Relaxed surfaces of HfOs2Al2 (I4/mmm)

Miller indices refer to the conventional cell with roughly a = 3.2 Å, c = 14.8 Å. A slab's termination, or an adsorbate's site, needn't be the most stable one. Unless it was free, the lattice is the bulk crystal's, which may come from another functional.

A (001) slab (4 Al, 2 Hf and 4 Os atoms), relaxed in r2SCAN:
10
Lattice="3.2047 0 0 0 3.2047 0 0 0 28.2774" pbc="T T F"
Al 0 0 7.538
Os 1.602 1.602 8.771
Hf 0 0 10.451
Os 1.602 1.602 12.122
Al 0 0 13.403
Al 1.602 1.602 14.874
Os 0 0 16.156
Hf 1.602 1.602 17.826
Os 0 0 19.506
Al 1.602 1.602 20.739

A (110) slab (12 Al, 6 Hf and 12 Os atoms), relaxed in r2SCAN:
30
Lattice="4.5322 0 0 -2.2661 7.3725 0 0 0 26.3305" pbc="T T F"
Hf 0 0 7.439
Al -0.001 2.976 7.451
Al 2.267 4.396 7.451
Os 2.265 1.683 7.638
Os 0.001 5.689 7.638
Hf 2.266 0 9.729
Os 0 1.654 9.789
Al 2.266 2.959 9.793
Al 0 4.414 9.793
Os 2.267 5.719 9.789
Hf 0 0 12.023
Os 2.266 1.673 12.04
Al 0 2.949 12.04
Al 2.266 4.424 12.04
Os 0 5.699 12.04
Hf 2.266 0 14.307
Os 0 1.673 14.29
Al 2.266 2.949 14.291
Al 0 4.424 14.291
Os 2.266 5.699 14.29
Os 2.266 1.654 16.542
Al 0 2.959 16.537
Al 2.266 4.414 16.537
Os 0 5.719 16.542
Hf 0 0 16.602
Os -0.001 1.683 18.693
Os 2.267 5.689 18.693
Hf 2.266 0 18.892
Al 2.265 2.976 18.879
Al 0.001 4.396 18.879
